Relaxed point defects in BaGe4O9 (P321)

Each is one defect in a periodic cell, named by the atoms that it adds and removes. Nearby atoms may have rearranged, and its site needn't be the most stable one. Unless it was free, the lattice is the bulk crystal's, which may come from another functional.

La in place of one Ba atom (Ba11Ge48LaO108, charge +1), loosely relaxed in r2SCAN:
168
Lattice="5.8247 10.0887 4.7549 -11.6495 0 4.7549 5.8247 -10.0887 9.5098" pbc="T T T"
O 2.816 4.847 2.348
Ge 1.068 -1.787 2.393
O -5.692 0.021 2.402
Ge -2.075 -0.02 2.382
Ge 1.093 1.775 2.374
O -3.17 -1.102 3.321
O 0.654 3.242 3.3
O -0.171 -1.518 3.624
O 1.422 0.587 3.631
O -1.238 0.915 3.623
O 1.367 5.981 4.192
Ba -1.943 3.347 4.745
Ba -1.938 -3.351 4.761
Ge -11.581 -0.006 4.758
La -7.834 -0.006 4.758
Ge -0.006 0.007 4.763
Ba 3.862 -0.005 4.828
Ba 3.91 6.746 4.761
Ge 0.007 6.728 5.24
O -5.988 1.731 5.304
O 4.505 4.172 5.33
O -4.52 4.008 5.36
O -1.266 -0.899 5.864
O -10.103 -0.639 5.853
O 1.394 -0.61 5.885
O -0.182 1.547 5.872
O 4.657 9.183 5.895
O 0.598 -3.262 6.19
O -3.197 1.093 6.165
O -9.021 2.025 6.179
O 2.508 2.183 6.203
O -4.476 -2.633 6.296
O 4.535 -2.501 6.331
O -7.201 -2.432 6.288
O -0.119 5.191 6.322
O 1.374 7.429 6.336
O -1.287 7.601 6.299
Ge 1.091 -4.913 6.682
Ge -4.869 1.493 6.672
Ge -7.925 3.378 6.68
Ge 3.699 3.425 6.699
Ge -4.74 5.146 6.687
O 2.816 -4.886 7.14
Ge 1.03 -1.798 7.14
O -5.717 -0.02 7.104
Ge -2.107 0.014 7.121
Ge 1.017 1.823 7.143
O -3.016 5.224 7.132
O 2.813 4.909 7.163
Ge -7.943 -3.393 7.585
Ge 3.707 -3.408 7.592
Ge -4.834 -1.499 7.591
Ge 1.081 4.949 7.587
Ge -2.105 6.696 7.563
Ge 0.969 8.593 7.593
O -0.107 -5.173 7.947
O 4.535 2.503 7.944
O -4.466 2.67 7.92
O -5.956 4.906 7.936
O 5.713 4.924 7.936
O -7.117 2.483 7.956
O -9.121 -2.157 8.123
O 2.525 -2.151 8.078
O -3.164 -1.091 8.073
O 0.591 3.299 8.09
O -3.202 8.042 8.074
O -0.188 -1.525 8.388
O 1.392 0.633 8.393
O -1.263 0.922 8.379
O -7.125 -4.159 8.933
O 4.521 -4.172 8.945
O -4.482 -4.074 8.928
O -5.89 -1.829 8.947
O -1.327 5.948 8.941
O 1.294 6.1 8.904
Ge 0.005 -6.725 9.002
O 5.788 -1.835 8.95
Ge -5.839 3.361 9.021
Ge 5.826 3.372 9.008
O -0.163 8.363 8.953
Ba 3.906 -6.745 9.499
Ba -1.935 -3.348 9.513
Ge -0.018 0.003 9.507
Ba 3.863 0.005 9.511
Ba -1.939 3.351 9.528
Ge -5.825 -3.364 10.018
Ge 5.828 -3.369 10.014
Ge -0.051 6.779 10.012
O -0.046 -8.263 10.07
O 1.355 -6.018 10.088
O -1.294 -5.931 10.087
O -5.865 1.834 10.087
O 5.798 1.834 10.073
O -4.484 4.11 10.064
O 7.173 4.102 10.076
O 4.517 4.171 10.076
O 5.727 -8.57 10.61
O -1.247 -0.914 10.634
O 1.4 -0.621 10.623
O -0.185 1.533 10.625
O 2.689 -9.008 10.934
O -3.288 -7.935 10.904
O 2.523 2.164 10.942
O -5.195 6.842 10.946
O 0.586 -3.286 10.964
O -3.133 1.112 10.953
O 8.547 1.125 10.965
O -5.925 -4.924 11.075
O 5.717 -4.922 11.082
O -4.43 -2.683 11.081
O 7.233 -2.697 11.086
O 4.539 -2.503 11.078
O -0.141 5.239 11.083
Ge 1.016 -8.592 11.423
Ge -2.112 -6.696 11.435
Ge 1.087 -4.936 11.442
Ge -4.806 1.512 11.448
Ge 6.859 1.517 11.433
Ge 3.705 3.417 11.434
Ge -4.728 5.179 11.437
Ge -4.746 -8.305 11.885
O -2.998 -5.216 11.888
O 2.808 -4.901 11.912
Ge 1.034 -1.803 11.883
O -5.642 -0.001 11.896
Ge -2.079 0 11.895
O 6.032 0.001 11.884
Ge 9.605 0.006 11.89
Ge 1.029 1.806 11.878
O 2.799 4.898 11.862
O -3.001 5.216 11.88
Ge -4.724 -5.18 12.337
Ge 6.926 -5.176 12.334
Ge 3.709 -3.416 12.331
Ge -4.805 -1.513 12.343
Ge 6.87 -1.508 12.333
Ge 1.077 4.937 12.324
O -1.359 -7.656 12.723
O 1.369 -7.458 12.72
O -0.127 -5.238 12.687
O 4.535 2.503 12.69
O -4.429 2.7 12.691
O 7.227 2.683 12.698
O -5.189 -6.842 12.832
O 2.526 -2.163 12.823
O -3.131 -1.114 12.84
O 8.547 -1.103 12.834
O 0.579 3.285 12.802
O 1.409 0.628 13.138
O 10.5 0.898 13.135
O -4.271 -9.46 13.174
O -0.165 -1.535 13.152
O -1.241 0.913 13.156
O 4.53 -4.171 13.686
O -4.475 -4.104 13.7
O 5.807 -1.829 13.689
Ge -0.038 -6.778 13.756
Ba 3.872 0.006 14.2
Ba -1.936 -3.351 14.259
Ge 0.009 0 14.26
Ba -1.932 3.353 14.268
O -1.313 -5.948 14.824
O -1.21 -0.924 15.399
O 1.434 -0.599 15.388
O -0.153 1.518 15.401
O 0.65 -3.268 15.715
Ge 1.087 -1.79 16.637
O -0.093 -1.532 17.923

La in place of one Ba atom (Ba5Ge24LaO54, charge +1), loosely relaxed in HSE06:
84
Lattice="0 0 -9.5098 5.8247 -10.0887 0 -5.8247 -10.0887 0" pbc="T T T"
Ge -0.042 -13.403 -9.019
O -0.156 -8.361 -8.959
O 1.292 -6.105 -8.889
O -1.32 -5.953 -8.947
O -0.095 -18.654 -8.42
O 4.661 -10.98 -8.372
O -4.296 -10.743 -8.424
O 2.658 -9.003 -8.101
O -3.193 -8.068 -8.067
O 0.614 -3.282 -8.081
O 1.349 -12.733 -7.971
O -1.369 -12.537 -7.988
O -0.129 -14.942 -7.945
Ge 0.981 -8.591 -7.606
Ge -2.109 -6.703 -7.582
Ge 1.091 -4.938 -7.588
O 2.785 -15.329 -7.205
O 0.149 -10.105 -7.162
Ge 3.745 -10.082 -7.154
O 2.823 -4.888 -7.184
Ge -4.766 -11.902 -7.139
Ge -4.741 -8.302 -7.144
Ge 1.083 -15.24 -6.708
Ge -2.121 -13.503 -6.71
Ge 1.017 -11.585 -6.69
O 0.631 -16.91 -6.257
O -1.288 -7.577 -6.309
O 1.368 -7.441 -6.34
O -0.094 -5.183 -6.318
O -3.304 -12.278 -6.177
O 2.697 -11.206 -6.231
O -4.415 -9.491 -5.894
O 4.583 -9.182 -5.892
O -0.147 -1.529 -5.883
O -1.282 -14.258 -5.372
O 1.361 -14.182 -5.34
O -0.036 -11.922 -5.339
Ge 0.007 -6.725 -5.249
Ba -1.916 -16.838 -4.77
Ba -1.957 -10.09 -4.758
Ge 5.822 -10.089 -4.76
Ba -1.915 -3.341 -4.75
Ge 0.004 -13.453 -4.274
O -0.033 -8.256 -4.183
O 1.361 -5.992 -4.179
O -1.285 -5.925 -4.156
O -0.147 -18.65 -3.635
O 4.583 -10.996 -3.628
O -4.414 -10.687 -3.627
O 2.698 -8.969 -3.289
O -3.304 -7.898 -3.347
O 0.63 -3.266 -3.26
O -0.096 -14.995 -3.204
O 1.362 -12.737 -3.179
O -1.3 -12.606 -3.221
Ge 1.017 -8.591 -2.83
Ge -2.12 -6.674 -2.813
Ge 1.082 -4.936 -2.809
Ge -4.739 -11.873 -2.375
O 0.151 -10.072 -2.357
Ge 3.746 -10.093 -2.368
Ge -4.764 -8.274 -2.382
O -3.003 -5.2 -2.345
O 2.781 -4.849 -2.306
Ge 1.091 -15.237 -1.935
Ge -2.109 -13.474 -1.938
Ge 0.984 -11.584 -1.914
O -0.134 -5.238 -1.579
O -3.193 -12.11 -1.45
O -1.367 -7.644 -1.539
O 1.349 -7.445 -1.547
O 0.616 -16.894 -1.441
O 2.661 -11.175 -1.422
O -4.295 -9.431 -1.096
O 4.66 -9.195 -1.147
O -0.094 -1.521 -1.099
O -1.312 -14.228 -0.579
O 1.298 -14.074 -0.631
O -0.151 -11.818 -0.562
Ge -0.046 -6.777 -0.503
Ge -5.767 -10.087 -0.006
La -2.024 -10.095 -0.006
Ba 3.886 -6.732 -0.007
Ba -1.936 -3.353 -0.006

La in place of one Ba atom (Ba5Ge24LaO54, charge -1), relaxed in HSE06:
84
Lattice="0 0 -9.5098 5.8247 -10.0887 0 -5.8247 -10.0887 0" pbc="T T T"
La -1.93 -10.129 -9.195
Ge -0.072 -13.418 -9.056
O -0.098 -8.364 -8.924
O 1.293 -6.114 -8.903
O -1.312 -5.965 -8.879
O 4.641 -11.03 -8.462
O -0.167 -18.719 -8.376
O -4.324 -10.795 -8.432
O 2.708 -8.982 -8.112
O 0.568 -3.337 -8.106
O -0.254 -14.993 -8.028
O -1.384 -12.52 -7.993
O -3.302 -7.973 -8.031
O 1.244 -13.034 -7.691
Ge 1.036 -8.635 -7.598
Ge 1.049 -4.987 -7.588
Ge -2.183 -6.671 -7.531
O 2.746 -15.278 -7.158
O 0.217 -10.171 -7.178
Ge 3.818 -10.083 -7.215
O 2.785 -4.904 -7.215
Ge 1.025 -1.857 -7.18
Ge 0.992 -18.332 -7.102
Ge 1 -15.085 -6.755
Ge -2.149 -13.525 -6.765
Ge 1.043 -11.647 -6.619
O 0.555 -16.809 -6.288
O 2.746 -11.232 -6.324
O -1.323 -7.57 -6.297
O 1.357 -7.476 -6.323
O -0.071 -5.202 -6.261
O -3.346 -12.329 -6.205
O -0.184 -1.53 -5.959
O -4.424 -9.43 -5.857
O 4.595 -9.184 -5.907
O -1.215 -14.295 -5.516
O 1.333 -14.209 -5.254
O 0.065 -11.884 -5.194
Ge -0.01 -6.781 -5.222
Ba -1.879 -16.84 -4.772
Ba -1.912 -3.403 -4.847
Ge 0.011 -0.035 -4.77
Ba -1.99 -10.215 -4.415
Ge -0.088 -13.503 -4.237
O -0.039 -8.321 -4.174
O 1.357 -6.09 -4.124
O -1.299 -5.974 -4.135
O 4.515 -10.999 -3.757
O -4.478 -10.823 -3.677
O -0.174 -18.696 -3.596
O -1.53 -12.721 -3.415
O -0.156 -15.103 -3.268
O 2.755 -8.909 -3.293
O -3.351 -7.889 -3.304
O 0.331 -3.409 -3.347
O 1.196 -12.95 -2.946
Ge 1.06 -8.609 -2.844
Ge -2.156 -6.674 -2.777
Ge 1.039 -4.961 -2.803
O 2.791 -15.269 -2.362
Ge -4.637 -12.119 -2.44
O 0.288 -10.153 -2.423
Ge 3.832 -10.074 -2.439
Ge 1.01 -18.333 -2.328
O 2.677 -4.78 -2.181
Ge 1.038 -15.157 -1.979
Ge -2.412 -13.118 -1.91
Ge 1.084 -11.604 -1.819
O 2.81 -11.26 -1.556
O 0.571 -16.834 -1.454
O -1.391 -7.638 -1.511
O 1.33 -7.495 -1.524
O -0.173 -5.284 -1.548
O -2.237 -11.409 -1.263
O -0.038 -1.533 -1.196
O 4.644 -9.192 -1.148
O -4.345 -9.359 -1.045
O -1.334 -14.008 -0.739
O 1.311 -14.198 -0.526
Ge -0.064 -6.809 -0.482
O 0.299 -11.741 -0.266
Ba -1.853 -3.403 -0.174
Ba -1.941 -16.689 -0.126
Ge -5.744 -10.119 -0.061

La in place of one Ba atom (Ba5Ge24LaO54, atomic moments summing to 0.6 μB), relaxed in HSE06:
84
Lattice="0 0 -9.5098 5.8247 -10.0887 0 -5.8247 -10.0887 0" pbc="T T T"
Ge -0.041 -13.405 -9.01
O -0.16 -8.359 -8.963
O 1.308 -6.097 -8.909
O -1.308 -5.938 -8.947
O -0.106 -18.655 -8.413
O 4.651 -10.989 -8.381
O -4.286 -10.739 -8.423
O 2.659 -9.003 -8.105
O -3.207 -8.037 -8.093
O 0.632 -3.286 -8.092
O 1.355 -12.729 -7.969
O -1.361 -12.553 -7.971
O -0.118 -14.951 -7.941
Ge 0.98 -8.598 -7.613
Ge -2.107 -6.695 -7.589
Ge 1.096 -4.947 -7.594
O 2.8 -15.314 -7.183
Ge 3.749 -10.085 -7.153
O 2.825 -4.9 -7.167
Ge -4.751 -11.906 -7.143
O 0.152 -10.103 -7.141
Ge -4.74 -8.297 -7.144
Ge 1.09 -15.237 -6.697
Ge -2.115 -13.514 -6.693
Ge 1.017 -11.591 -6.678
O 1.361 -7.432 -6.354
O -1.3 -7.575 -6.309
O -0.094 -5.18 -6.323
O 0.632 -16.905 -6.241
O -3.3 -12.289 -6.161
O 2.698 -11.207 -6.218
O -4.403 -9.482 -5.892
O 4.588 -9.177 -5.892
O -0.143 -1.529 -5.896
O -1.28 -14.273 -5.354
O 1.366 -14.17 -5.333
O -0.044 -11.927 -5.33
Ge 0.005 -6.726 -5.257
Ba -1.909 -16.844 -4.762
Ge -5.82 -10.09 -4.764
Ba -1.96 -10.091 -4.776
Ba -1.908 -3.336 -4.764
Ge 0.004 -13.454 -4.262
O -0.045 -8.255 -4.188
O 1.367 -6.01 -4.185
O -1.279 -5.912 -4.163
O -0.145 -18.651 -3.631
O 4.588 -11.002 -3.633
O -4.403 -10.696 -3.633
O -3.299 -7.892 -3.359
O 2.695 -8.974 -3.303
O 0.63 -3.275 -3.281
O -0.093 -15 -3.196
O 1.359 -12.744 -3.164
O -1.303 -12.606 -3.212
Ge 1.015 -8.592 -2.84
Ge -2.115 -6.668 -2.823
Ge 1.089 -4.942 -2.822
Ge -4.742 -11.882 -2.382
O 0.142 -10.072 -2.361
Ge 3.748 -10.097 -2.37
Ge -4.756 -8.27 -2.383
O -2.999 -5.194 -2.347
O 2.797 -4.862 -2.332
Ge 1.095 -15.232 -1.924
Ge -2.109 -13.481 -1.929
Ge 0.978 -11.581 -1.902
O 1.352 -7.449 -1.552
O -0.124 -5.234 -1.583
O -1.367 -7.636 -1.541
O 0.628 -16.893 -1.431
O -3.206 -12.132 -1.433
O 2.658 -11.173 -1.414
O -4.284 -9.435 -1.102
O 4.655 -9.189 -1.146
O -0.105 -1.521 -1.111
O -1.308 -14.241 -0.573
O 1.307 -14.079 -0.611
O -0.167 -11.82 -0.555
Ge -0.04 -6.773 -0.506
Ge -5.773 -10.089 -0.005
La -2.053 -10.069 -0.015
Ba 3.895 -6.75 -0.001
Ba -1.929 -3.34 -0.011

Ga in place of one Ge atom (Ba6GaGe23O54, charge -1), loosely relaxed in r2SCAN:
84
Lattice="0 0 -9.5098 5.8247 -10.0887 0 -5.8247 -10.0887 0" pbc="T T T"
Ba -1.956 -16.783 -9.479
Ba -1.945 -10.129 -9.469
Ba -1.924 -3.346 -9.499
Ge 0.083 -13.445 -8.983
O -1.369 -5.942 -8.986
O -0.07 -8.251 -8.938
O 1.308 -5.989 -8.94
O -0.17 -18.616 -8.437
O 4.524 -10.976 -8.414
O -4.457 -10.678 -8.395
O 2.644 -8.959 -8.086
O -3.281 -7.978 -8.07
O 0.63 -3.255 -8.072
O 1.548 -12.801 -7.978
O -0.081 -15 -7.924
O -0.942 -12.454 -7.769
Ge 0.974 -8.576 -7.56
Ge -2.122 -6.695 -7.595
Ge 1.16 -4.895 -7.567
Ge -4.796 -8.319 -7.162
O -2.957 -15.014 -7.15
Ge -4.739 -11.879 -7.118
O 0.11 -10.069 -7.114
Ge 3.645 -10.122 -7.137
O -3.021 -5.239 -7.116
Ge 0.849 -11.675 -6.784
Ga -2.013 -13.498 -6.667
Ge 1.079 -15.29 -6.636
O -3.224 -12.149 -6.262
O -1.26 -7.591 -6.349
O 1.396 -7.419 -6.298
O -0.088 -5.167 -6.341
O 0.589 -16.954 -6.198
O 2.549 -11.178 -6.219
O -4.434 -9.488 -5.891
O 4.553 -9.208 -5.915
O -0.174 -1.549 -5.891
O -1.231 -14.346 -5.273
O 0.014 -11.94 -5.254
Ge 0.003 -6.7 -5.263
O 1.383 -14.269 -5.247
Ba 3.863 -13.42 -4.789
Ba -1.944 -10.136 -4.783
Ge 5.799 -10.101 -4.787
Ba 3.862 -6.733 -4.821
Ge 0 -13.502 -4.231
O -0.071 -8.226 -4.176
O 1.344 -5.972 -4.171
O -1.324 -5.913 -4.219
O -0.182 -18.652 -3.664
O 4.556 -10.993 -3.661
O -4.432 -10.696 -3.645
O -3.287 -7.963 -3.35
O 2.673 -8.95 -3.337
O 0.623 -3.249 -3.303
O 1.417 -12.827 -3.163
O -0.153 -14.998 -3.069
O -1.267 -12.585 -3.149
Ge -2.102 -6.71 -2.862
Ge 0.997 -8.566 -2.827
Ge 1.107 -4.898 -2.805
Ge -4.774 -11.861 -2.361
O 0.179 -10.095 -2.405
Ge 3.734 -10.064 -2.405
Ge -4.781 -8.331 -2.41
O -2.993 -5.237 -2.397
O -3.006 -14.964 -2.302
Ge 1.027 -11.603 -1.967
Ge 1.123 -15.311 -1.913
Ge -2.089 -13.487 -1.885
O -1.274 -7.616 -1.599
O 1.387 -7.408 -1.559
O -0.123 -5.179 -1.58
O 2.694 -11.181 -1.463
O 0.644 -16.966 -1.431
O -3.283 -12.219 -1.426
O -4.421 -9.521 -1.153
O 4.579 -9.158 -1.148
O -0.191 -1.531 -1.127
O 0.02 -11.926 -0.575
O 1.366 -14.248 -0.548
Ge -0.02 -6.723 -0.502
O -1.365 -14.156 -0.431
Ge 5.789 -10.084 -0.006

Ga in place of one Ge atom (Ba6GaGe23O54, charge +1), loosely relaxed in r2SCAN:
84
Lattice="0 0 -9.5098 5.8247 -10.0887 0 -5.8247 -10.0887 0" pbc="T T T"
Ga -0.103 -13.261 -9.049
O 1.375 -6.077 -8.865
O -0.106 -8.306 -8.849
O -1.176 -5.853 -8.73
O 0.431 -15.252 -8.546
O 4.603 -11.01 -8.5
O -4.368 -10.743 -8.472
O -0.213 -18.68 -8.383
O -1.738 -12.826 -8.325
O 2.673 -8.968 -8.06
O -3.346 -7.767 -8.096
O 0.636 -3.356 -8.039
O 1.045 -13.053 -7.5
Ge 1.001 -8.623 -7.528
Ge -2.18 -6.566 -7.473
Ge 1.027 -5.038 -7.493
Ge 0.972 -18.157 -7.165
Ge -4.725 -11.917 -7.215
Ge 3.841 -10.059 -7.221
O 2.849 -15.118 -7.076
O 0.225 -10.161 -6.994
O 2.723 -4.978 -6.874
Ge -2.201 -13.543 -6.804
Ge 1.087 -14.901 -6.713
Ge 1.12 -11.602 -6.457
O 0.435 -16.614 -6.401
O 2.852 -11.305 -6.347
O 1.273 -7.402 -6.291
O -3.251 -12.24 -6.193
O -1.448 -7.499 -6.165
O -0.125 -5.155 -6.166
O -0.099 -1.427 -5.996
O -0.801 -14.234 -5.935
O -4.423 -9.227 -5.887
O 4.572 -9.134 -5.907
O 1.55 -14.17 -5.127
Ge -0.084 -6.726 -5.137
O 0.285 -11.829 -4.932
Ba 3.879 -6.729 -4.852
Ba -1.753 -3.341 -4.853
Ge -5.769 -10.018 -4.833
Ba -1.98 -10.034 -4.792
Ge 0.039 -13.565 -4.284
O -0.114 -8.279 -4.131
O 1.337 -6.091 -4.072
O -1.272 -5.839 -3.949
O 4.658 -10.986 -3.764
O -1.621 -12.953 -3.699
O -4.365 -10.696 -3.733
O -0.238 -18.661 -3.614
O -0.195 -15.199 -3.428
O 2.692 -8.925 -3.35
O -3.379 -7.779 -3.284
O 0.683 -3.318 -3.314
Ge 1.014 -8.584 -2.835
Ge -2.261 -6.53 -2.659
Ge 1.02 -4.988 -2.744
O 0.974 -13.137 -2.632
Ge -4.696 -11.879 -2.468
Ge 3.848 -10.036 -2.529
Ge 0.957 -18.249 -2.368
O 0.214 -10.149 -2.424
O 2.61 -15.177 -2.184
Ge -2.146 -13.593 -2.15
O 2.705 -4.978 -2.114
Ge 0.784 -15.101 -1.905
Ge 1.109 -11.55 -1.828
O 2.855 -11.343 -1.76
O -3.129 -12.202 -1.597
O 0.39 -16.825 -1.456
O 1.303 -7.479 -1.5
O -1.443 -7.496 -1.413
O -0.142 -5.173 -1.439
O -4.428 -9.374 -1.151
O -0.054 -1.53 -1.19
O 4.563 -9.209 -1.145
O -0.881 -14.213 -1.049
Ge -0.046 -6.76 -0.399
O 0.379 -11.644 -0.25
O 1.335 -14.645 -0.061
Ge -5.785 -10.088 -0.056
Ba -1.996 -10.027 -0.065
Ba 3.822 -6.825 -0.111
Ba -1.821 -3.375 -0.09

Ga in place of one Ge atom (Ba6GaGe23O54, charge +3, atomic moments summing to 1.7 μB), loosely relaxed in r2SCAN:
84
Lattice="0 0 -9.5098 5.8247 -10.0887 0 -5.8247 -10.0887 0" pbc="T T T"
Ge 0.104 -13.409 -9.184
O -0.049 -8.232 -8.803
O -1.263 -5.867 -8.808
O 1.457 -6.021 -8.708
O -0.145 -18.711 -8.537
O -4.424 -10.677 -8.451
O 1.503 -12.489 -8.397
O 4.631 -11.204 -8.237
O -0.983 -12.199 -8.144
O 0.677 -3.33 -8.149
O 2.59 -9.166 -8.047
O -3.225 -7.961 -8.046
O -0.144 -14.631 -7.623
Ge -2.09 -6.683 -7.505
Ge 0.403 -1.713 -7.518
Ge 0.992 -8.577 -7.439
Ge 1.296 -4.853 -7.408
Ge -4.764 -8.431 -7.257
Ge 3.55 -10.3 -7.067
O 2.773 -15.334 -6.958
Ga -1.592 -13.515 -7.02
Ge 0.775 -11.67 -6.998
O -2.839 -14.801 -6.781
O 0.115 -10.029 -6.823
Ge 1.054 -15.43 -6.591
O 0.396 -17.051 -6.453
O -3.125 -12.15 -6.244
O 2.447 -11.434 -6.228
O -1.222 -7.508 -6.226
O 1.472 -7.437 -6.188
O 0.093 -5.088 -6.147
O -4.42 -9.531 -5.926
O 4.526 -9.391 -5.923
O -0.305 -12.573 -5.793
O -0.048 -1.706 -5.829
O -3.527 -12.604 -5.157
Ge 0.082 -6.668 -5.148
O 0.974 -14.754 -4.974
Ba -1.894 -9.921 -4.797
Ba 3.857 -6.905 -4.838
Ba -1.903 -3.412 -4.754
Ge 0.025 -0.101 -4.814
Ge 0.078 -13.418 -4.167
O -0.069 -8.2 -4.065
O -1.199 -5.831 -4.081
O 1.439 -6.123 -3.981
O -0.129 -18.723 -3.762
O 4.602 -11.064 -3.694
O -4.358 -10.751 -3.673
O -1.502 -12.78 -3.576
O 1.408 -12.377 -3.597
O -3.175 -7.89 -3.398
O 2.682 -8.962 -3.302
O 0.691 -3.328 -3.234
Ge -2.017 -6.658 -2.78
O -0.162 -14.6 -2.728
Ge 1.05 -8.442 -2.736
Ge 1.241 -4.942 -2.684
Ge -4.694 -8.331 -2.577
Ge 3.775 -10.12 -2.471
O 2.807 -15.289 -2.383
Ge -4.596 -11.946 -2.368
O -2.849 -15.012 -2.3
O 0.231 -9.951 -2.193
Ge 1.102 -11.474 -2.101
Ge -1.849 -13.553 -1.932
Ge 1.135 -15.39 -1.813
O 0.495 -17.016 -1.665
O -3.056 -12.234 -1.512
O 2.761 -11.291 -1.528
O -1.241 -7.507 -1.459
O 1.467 -7.395 -1.391
O 0.044 -5.146 -1.398
O -4.284 -9.44 -1.268
O -0.127 -12.304 -1.164
O 4.6 -9.244 -1.189
O -0.017 -1.533 -1.127
O 1.375 -14.568 -0.298
O -1.386 -14.254 -0.329
Ge 0.073 -6.676 -0.332
Ge -5.679 -10.006 -0.214
Ba -1.874 -3.453 -0.202
Ba -1.885 -10.035 -0.132
Ba 3.853 -6.823 -0.082

Ga in place of one Ge atom (Ba6GaGe23O54, atomic moments summing to 0.8 μB), loosely relaxed in r2SCAN:
84
Lattice="0 0 -9.5098 5.8247 -10.0887 0 -5.8247 -10.0887 0" pbc="T T T"
Ba -1.954 -10.106 -9.485
Ba 3.86 -6.737 -9.508
Ba -1.914 -3.353 -9.508
Ge 0.056 -13.427 -8.994
O -1.348 -5.938 -8.971
O -0.062 -8.25 -8.929
O 1.326 -5.987 -8.928
O -0.181 -18.633 -8.429
O 4.545 -10.997 -8.411
O -4.449 -10.681 -8.393
O 2.657 -8.971 -8.079
O -3.29 -7.956 -8.075
O 0.632 -3.263 -8.068
O 1.516 -12.772 -7.995
O -0.133 -14.95 -7.859
O -1.003 -12.425 -7.834
Ge 0.989 -8.574 -7.56
Ge -2.103 -6.705 -7.592
Ge 1.141 -4.907 -7.551
Ge -4.795 -8.338 -7.167
O -2.986 -15 -7.071
Ge -4.76 -11.877 -7.123
O 0.131 -10.066 -7.096
Ge 3.676 -10.127 -7.143
O -2.999 -5.232 -7.112
Ga -2.073 -13.441 -6.766
Ge 0.901 -11.647 -6.764
Ge 1.108 -15.325 -6.672
O -1.269 -7.601 -6.332
O 1.396 -7.409 -6.302
O -0.111 -5.173 -6.332
O 0.58 -16.961 -6.217
O -3.248 -12.138 -6.242
O 2.587 -11.191 -6.205
O -4.429 -9.49 -5.887
O 4.559 -9.213 -5.907
O -0.181 -1.551 -5.885
O -1.203 -14.299 -5.32
O 1.317 -14.289 -5.269
O 0.002 -11.962 -5.28
Ge -0.002 -6.704 -5.254
Ba -1.957 -10.101 -4.801
Ge 5.809 -10.107 -4.78
Ba 3.842 -6.816 -4.837
Ba -1.929 -3.34 -4.8
Ge 0.058 -13.453 -4.176
O -0.058 -8.231 -4.177
O 1.35 -5.977 -4.176
O -1.324 -5.914 -4.203
O -0.184 -18.659 -3.662
O 4.566 -11.007 -3.657
O -4.424 -10.697 -3.645
O 2.681 -8.958 -3.33
O -3.293 -7.945 -3.34
O 0.629 -3.257 -3.309
O 1.439 -12.777 -3.151
O -1.347 -12.651 -3.234
O -0.123 -14.977 -3.094
Ge 1.006 -8.556 -2.825
Ge -2.105 -6.699 -2.841
Ge 1.1 -4.909 -2.809
Ge -4.774 -11.866 -2.372
O 0.189 -10.086 -2.4
Ge 3.759 -10.063 -2.404
Ge -4.783 -8.335 -2.408
O -3 -5.224 -2.375
O 2.817 -4.895 -2.311
Ge 1.115 -15.323 -1.894
Ge -2.115 -13.504 -1.881
Ge 1.065 -11.56 -1.933
O -1.271 -7.609 -1.586
O -0.121 -5.181 -1.573
O 1.397 -7.408 -1.55
O 0.61 -16.968 -1.436
O -3.277 -12.218 -1.433
O 2.723 -11.168 -1.433
O -4.414 -9.514 -1.147
O 4.592 -9.158 -1.144
O -0.181 -1.536 -1.128
O -0.014 -11.944 -0.62
O 1.343 -14.275 -0.512
Ge -0.008 -6.722 -0.494
O -1.364 -14.182 -0.447
Ge 5.802 -10.091 -0.009

Ga in place of one Ge atom (Ba6GaGe23O54, charge +2, atomic moments summing to 0.9 μB), loosely relaxed in r2SCAN:
84
Lattice="0 0 -9.5098 5.8247 -10.0887 0 -5.8247 -10.0887 0" pbc="T T T"
Ge 0.186 -13.54 -9.149
O -0.063 -8.26 -8.895
O -1.337 -5.895 -8.918
O 1.34 -6.04 -8.814
O -0.197 -18.619 -8.504
O -4.417 -10.58 -8.496
O 1.227 -12.371 -8.271
O 4.743 -11.107 -8.291
O 0.597 -3.301 -8.176
O 2.591 -9.122 -8.076
O -3.277 -7.919 -8.08
O -0.094 -14.565 -7.568
O -2.397 -12.348 -7.566
Ge 0.961 -8.548 -7.506
Ge -2.119 -6.658 -7.55
Ge 1.206 -4.869 -7.508
Ge 0.668 -1.689 -7.435
Ge 3.677 -10.192 -7.159
Ge -4.798 -8.348 -7.232
O 2.781 -15.3 -7.024
O -2.93 -15.048 -7.036
O 0.123 -10.021 -6.885
Ge 0.959 -11.573 -6.729
Ga -1.602 -13.899 -6.592
O -3.334 -12.141 -6.592
Ge 1.111 -15.337 -6.43
O 0.454 -16.966 -6.341
O -1.207 -7.539 -6.331
O 2.652 -11.368 -6.234
O 1.437 -7.447 -6.227
O 0.007 -5.111 -6.241
O 4.584 -9.318 -5.951
O -4.417 -9.498 -5.945
O -0.311 -12.388 -5.802
O -0.037 -1.659 -5.832
Ge 0.056 -6.668 -5.206
O -1.195 -14.638 -5.004
O 1.388 -14.427 -4.963
Ba 3.77 -6.965 -4.853
Ba -1.933 -10.072 -4.815
Ba -1.859 -3.367 -4.752
Ge 0.029 -0.076 -4.808
Ge -0.052 -13.476 -4.188
O -1.275 -5.869 -4.189
O -0.1 -8.204 -4.107
O 1.399 -6.044 -4.036
O -0.169 -18.703 -3.765
O 4.586 -11.037 -3.693
O 1.291 -12.321 -3.615
O -4.364 -10.671 -3.644
O -3.214 -7.915 -3.431
O -1.417 -12.515 -3.348
O 2.607 -9.049 -3.315
O 0.752 -3.269 -3.273
Ge -2.039 -6.686 -2.856
Ge 0.993 -8.486 -2.76
Ge 1.267 -4.891 -2.713
O -0.114 -14.475 -2.59
Ge -4.73 -8.346 -2.585
Ge -4.613 -11.885 -2.366
Ge 3.726 -10.15 -2.444
O -2.969 -5.208 -2.376
O -2.858 -14.915 -2.179
O 0.149 -9.95 -2.161
Ge 1.011 -11.494 -2.101
Ge 1.184 -15.378 -1.836
Ge -1.865 -13.419 -1.843
O 0.483 -16.975 -1.72
O 2.692 -11.321 -1.519
O -1.262 -7.547 -1.541
O 1.435 -7.371 -1.48
O -0.014 -5.143 -1.507
O -3.135 -12.173 -1.404
O -4.367 -9.387 -1.22
O 4.515 -9.227 -1.161
O -0.068 -1.49 -1.163
O -0.118 -12.237 -0.958
Ge 0.014 -6.685 -0.429
O 1.461 -14.6 -0.271
Ge 0.049 -20.081 -0.153
O -1.446 -14.086 -0.166
Ba -1.971 -9.977 -0.155
Ba -1.773 -3.399 -0.185
Ba 3.783 -6.756 -0.089
